Relaxed structures from a DFT study of the Σ11 (441)/(-2-25)[1-10] asymmetric tilt grain boundary in fcc Cu

They can include metastable forms and reference structures, such as a clean host or a free molecule. Learned potentials proposed many of the starting structures, and made any amorphous part.

One form of the boundary (Cu80), relaxed in r2SCAN:
80
Lattice="2.5284 0 0 0 14.5244 -0.0035 0 3.8304 25.1653" pbc="T T T"
Cu 0 0 0
Cu 1.264 5.461 0.464
Cu 0 11.068 0.454
Cu 1.264 1.923 1.054
Cu 0 7.487 1.187
Cu 1.264 12.995 1.509
Cu 0 3.932 2.04
Cu 1.264 9.534 1.967
Cu 0 14.9 2.587
Cu 1.264 5.97 2.979
Cu 0 11.439 2.984
Cu 1.264 2.316 3.536
Cu 0 8.039 3.509
Cu 1.264 13.353 4.083
Cu 0 4.412 4.51
Cu 1.264 9.84 4.494
Cu 0 15.196 5.254
Cu 0 6.816 5.496
Cu 0 11.686 5.456
Cu 1.264 2.711 5.886
Cu 0 9.296 6.56
Cu 1.264 5.039 6.667
Cu 1.264 13.467 6.674
Cu 1.264 7.384 7.629
Cu 0 11.549 7.823
Cu 1.264 15.638 7.806
Cu 0 3.225 7.916
Cu 0 5.531 8.789
Cu 1.264 9.622 8.761
Cu 0 13.8 8.9
Cu 0 7.749 9.84
Cu 1.264 3.647 9.935
Cu 1.264 11.882 9.945
Cu 0 1.55 10.127
Cu 1.264 5.87 10.945
Cu 0 9.964 10.951
Cu 1.264 14.156 11.058
Cu 0 3.931 11.995
Cu 1.264 8.07 12.033
Cu 0 12.196 12.072
Cu 1.264 16.437 12.58
Cu 0 6.152 13.094
Cu 1.264 10.279 13.133
Cu 0 14.417 13.171
Cu 1.264 4.192 14.108
Cu 0 8.385 14.215
Cu 1.264 12.479 14.221
Cu 0 16.799 15.039
Cu 1.264 6.467 15.222
Cu 1.264 14.702 15.231
Cu 0 10.6 15.326
Cu 0 4.549 16.266
Cu 1.264 8.727 16.406
Cu 0 12.818 16.377
Cu 0 6.8 17.343
Cu 0 15.124 17.251
Cu 1.264 2.71 17.361
Cu 1.264 10.964 17.537
Cu 1.264 4.882 18.492
Cu 1.264 13.309 18.5
Cu 0 9.053 18.606
Cu 1.264 15.638 19.28
Cu 0 6.663 19.711
Cu 0 11.533 19.671
Cu 0 3.152 19.913
Cu 1.264 8.509 20.672
Cu 0 13.936 20.656
Cu 1.264 4.996 21.084
Cu 1.264 16.032 21.63
Cu 0 10.31 21.657
Cu 0 6.91 22.182
Cu 1.264 12.379 22.187
Cu 0 3.449 22.579
Cu 0 14.417 23.126
Cu 1.264 8.815 23.199
Cu 1.264 5.354 23.657
Cu 0 10.862 23.979
Cu 1.264 16.425 24.112
Cu 0 7.281 24.712
Cu 1.264 12.887 24.702
